Relaxed surfaces of Ga2ZnLi4 (Cmcm)

Miller indices refer to the conventional cell with roughly a = 4.4 Å, b = 21.7 Å, c = 4.3 Å. A slab's termination, or an adsorbate's site, needn't be the most stable one. Unless it was free, the lattice is the bulk crystal's, which may come from another functional.

A (130) slab (12 Ga, 24 Li and 6 Zn atoms), relaxed in r2SCAN with the first 16 atoms held:
42
Lattice="4.3002 0 0 0 12.7826 0 0 0 25.0905" pbc="T T F"
Li 3.225 7.771 10.572
Li 1.075 11.693 10.774
Li 3.225 2.64 11.09
Li 1.075 6.417 11.378
Li 3.225 10.229 11.644
Zn 1.075 1.31 11.881
Ga 3.225 5.124 12.147
Ga 1.075 8.867 12.455
Ga 3.225 0.041 12.636
Ga 1.075 3.784 12.944
Zn 3.225 7.598 13.21
Li 1.075 11.461 13.446
Li 3.225 2.491 13.713
Li 1.075 6.268 14.001
Li 3.225 9.998 14.316
Li 1.075 1.137 14.518
Li 1.075 9.67 7.021
Li 3.225 0.509 7.227
Li 1.075 4.346 7.48
Li 3.225 7.815 7.779
Zn 1.075 11.948 8.275
Ga 3.225 2.988 8.484
Ga 3.225 10.652 8.514
Ga 1.075 1.662 8.847
Ga 1.075 6.743 8.786
Zn 3.225 5.443 9.235
Li 1.075 9.296 9.643
Li 3.225 0.303 9.903
Li 1.075 4.073 10.195
Li 3.225 4.835 14.895
Li 1.075 8.605 15.188
Li 3.225 12.395 15.447
Zn 1.075 3.465 15.855
Ga 3.225 7.246 16.243
Ga 3.225 2.165 16.304
Ga 1.075 5.92 16.606
Ga 1.075 11.039 16.577
Zn 3.225 9.742 16.815
Li 1.075 1.093 17.311
Li 3.225 4.562 17.611
Li 1.075 8.399 17.864
Li 3.225 12.02 18.069

A (130) slab (12 Ga, 24 Li and 6 Zn atoms), relaxed in r2SCAN with the first 16 atoms held:
42
Lattice="4.3002 0 0 0 12.7826 0 0 0 25.4942" pbc="T T F"
Li 3.225 12.225 10.774
Li 1.075 3.364 10.976
Li 3.225 7.094 11.292
Li 1.075 10.871 11.58
Li 3.225 1.901 11.846
Zn 1.075 5.764 12.083
Ga 3.225 9.578 12.348
Ga 1.075 0.538 12.657
Ga 3.225 4.495 12.837
Ga 1.075 8.238 13.146
Zn 3.225 12.052 13.412
Li 1.075 3.132 13.648
Li 3.225 6.945 13.915
Li 1.075 10.722 14.203
Li 3.225 1.669 14.518
Li 1.075 5.591 14.72
Li 3.225 9.942 7.208
Li 3.225 4.92 7.504
Li 1.075 8.236 7.568
Li 3.225 12.628 7.976
Zn 1.075 3.466 8.514
Ga 3.225 7.381 8.655
Ga 1.075 10.906 8.765
Ga 3.225 2.365 9.065
Ga 1.075 6.013 9.184
Li 1.075 0.895 9.686
Zn 3.225 9.804 9.736
Li 3.225 4.788 10.176
Li 1.075 8.459 10.38
Li 3.225 9.357 15.115
Li 1.075 0.245 15.318
Li 3.225 4.139 15.808
Zn 1.075 8.012 15.758
Ga 3.225 11.803 16.31
Ga 1.075 2.669 16.429
Ga 3.225 6.91 16.729
Ga 1.075 10.435 16.839
Zn 3.225 1.568 16.981
Li 1.075 5.188 17.518
Li 3.225 9.58 17.926
Li 1.075 0.113 17.99
Li 1.075 7.874 18.287

A (100) slab (20 Ga, 40 Li and 10 Zn atoms), relaxed in r2SCAN:
70
Lattice="4.3002 0 0 0 21.9723 0 0 0 22.7727" pbc="T T F"
Li 3.225 2.009 6.605
Li 1.075 19.964 6.605
Li 3.225 5.687 6.831
Li 1.075 16.285 6.831
Li 1.075 9.993 7.043
Li 3.225 11.979 7.043
Ga 1.075 0.722 7.143
Li 1.075 3.7 7.099
Ga 1.075 7.19 7.122
Ga 3.225 14.782 7.122
Li 3.225 18.272 7.099
Ga 3.225 21.25 7.143
Zn 3.225 8.414 7.273
Zn 1.075 13.558 7.273
Ga 3.225 3.768 8.974
Ga 1.075 18.204 8.974
Li 1.075 5.356 9.121
Ga 3.225 10.215 9.145
Ga 1.075 11.757 9.145
Li 3.225 16.616 9.121
Li 3.225 0.884 9.204
Li 1.075 21.088 9.204
Zn 1.075 2.373 9.305
Li 1.075 8.663 9.346
Li 3.225 13.309 9.346
Zn 3.225 19.599 9.305
Li 3.225 6.932 9.367
Li 1.075 15.04 9.367
Ga 1.075 0.757 11.386
Li 3.225 2.344 11.386
Li 1.075 3.945 11.386
Li 3.225 5.394 11.386
Ga 1.075 7.013 11.386
Zn 3.225 8.592 11.386
Li 1.075 10.212 11.386
Li 3.225 11.76 11.386
Zn 1.075 13.38 11.386
Ga 3.225 14.959 11.386
Li 1.075 16.578 11.386
Li 3.225 18.027 11.386
Li 1.075 19.628 11.386
Ga 3.225 21.215 11.386
Li 3.225 6.932 13.405
Li 1.075 8.663 13.427
Li 3.225 13.309 13.427
Li 1.075 15.04 13.405
Zn 1.075 2.373 13.467
Zn 3.225 19.599 13.467
Li 3.225 0.884 13.568
Ga 3.225 10.215 13.628
Ga 1.075 11.757 13.628
Li 1.075 21.088 13.568
Li 1.075 5.356 13.652
Li 3.225 16.616 13.652
Ga 3.225 3.768 13.799
Ga 1.075 18.204 13.799
Zn 3.225 8.414 15.499
Zn 1.075 13.558 15.499
Ga 1.075 0.722 15.63
Ga 3.225 21.25 15.63
Li 1.075 3.7 15.674
Ga 1.075 7.19 15.65
Li 1.075 9.993 15.73
Li 3.225 11.979 15.73
Ga 3.225 14.782 15.65
Li 3.225 18.272 15.674
Li 3.225 5.687 15.941
Li 1.075 16.285 15.941
Li 3.225 2.009 16.168
Li 1.075 19.964 16.168

A (110) slab (12 Ga, 24 Li and 6 Zn atoms), relaxed in r2SCAN:
42
Lattice="4.3002 0 0 0 11.2 0 0 0 26.5626" pbc="T T F"
Li 3.225 10.925 7.001
Ga 3.225 8.03 7.634
Zn 1.075 9.232 7.592
Li 1.075 6.503 7.672
Li 1.075 2.869 8.232
Li 3.225 4.631 8.301
Ga 1.075 0.209 8.913
Ga 3.225 1.624 8.958
Li 3.225 9.926 9.517
Li 3.225 6.621 9.949
Li 1.075 8.221 9.942
Ga 1.075 4.977 10.152
Zn 3.225 3.574 10.67
Li 1.075 2.044 10.898
Li 3.225 0.459 11.417
Zn 1.075 10.096 11.748
Ga 3.225 8.686 11.864
Li 3.225 5.558 12.347
Li 1.075 7.143 12.266
Li 1.075 3.989 12.726
Ga 3.225 2.463 13.155
Ga 1.075 0.926 13.407
Li 3.225 10.6 13.837
Li 1.075 9.031 14.216
Li 3.225 7.445 14.296
Ga 1.075 5.903 14.698
Zn 3.225 4.493 14.814
Li 1.075 2.93 15.146
Li 3.225 1.345 15.664
Zn 1.075 11.015 15.893
Ga 3.225 9.612 16.41
Li 3.225 6.368 16.621
Li 1.075 7.967 16.613
Li 1.075 4.662 17.046
Ga 1.075 1.765 17.605
Ga 3.225 3.18 17.65
Li 3.225 0.52 18.33
Li 1.075 9.958 18.262
Ga 1.075 6.559 18.929
Li 3.225 8.086 18.891
Zn 3.225 5.357 18.97
Li 1.075 3.664 19.562

A (041) slab (16 Ga, 32 Li and 8 Zn atoms), relaxed in r2SCAN with the first 20 atoms held:
56
Lattice="4.3564 0 0 2.1782 13.9521 0 0 0 27.2832" pbc="T T F"
Zn 2.178 10.803 11.339
Ga 2.178 0.65 11.583
Ga 4.356 4.384 11.775
Ga 2.178 8.315 12.122
Ga 4.356 12.049 12.314
Zn 4.356 1.896 12.558
Li 2.178 5.741 12.837
Li 4.356 9.539 13.08
Li 2.178 13.304 13.297
Li 2.178 3.075 13.481
Li 4.356 6.973 13.802
Li 2.178 10.696 13.986
Li 2.178 0.509 14.203
Li 4.356 4.307 14.446
Zn 2.178 8.152 14.725
Ga 4.356 11.951 14.969
Ga 4.356 1.733 15.161
Ga 2.178 5.664 15.508
Ga 4.356 9.398 15.7
Zn 2.178 13.197 15.944
Li 4.356 12.47 7.137
Li 4.356 2.157 7.277
Li 2.177 5.828 7.369
Li 4.357 9.497 7.574
Zn 2.178 13.535 8.286
Ga 2.177 3.365 8.389
Ga 4.356 7.021 8.611
Ga 2.178 11.059 8.62
Ga 2.177 0.833 8.748
Zn 4.354 4.55 8.978
Li 2.178 8.429 9.283
Li 4.356 12.238 9.726
Li 4.355 2.004 9.937
Li 2.177 5.718 10.121
Li 4.357 9.613 10.382
Li 2.178 13.32 10.795
Li 2.178 3.128 10.953
Li 4.355 6.977 11.196
Li 2.179 3.071 16.087
Li 4.357 6.92 16.331
Li 2.178 10.68 16.488
Li 2.177 0.435 16.901
Li 4.357 4.33 17.162
Li 2.179 8.044 17.346
Li 4.357 11.762 17.557
Li 4.356 1.619 18
Zn 2.18 5.498 18.305
Ga 4.357 9.215 18.535
Ga 2.179 3.027 18.673
Ga 2.178 12.941 18.663
Ga 4.357 6.683 18.895
Zn 2.178 10.465 18.997
Li 2.177 0.551 19.71
Li 4.357 4.22 19.914
Li 2.179 7.891 20.006
Li 4.357 11.53 20.146
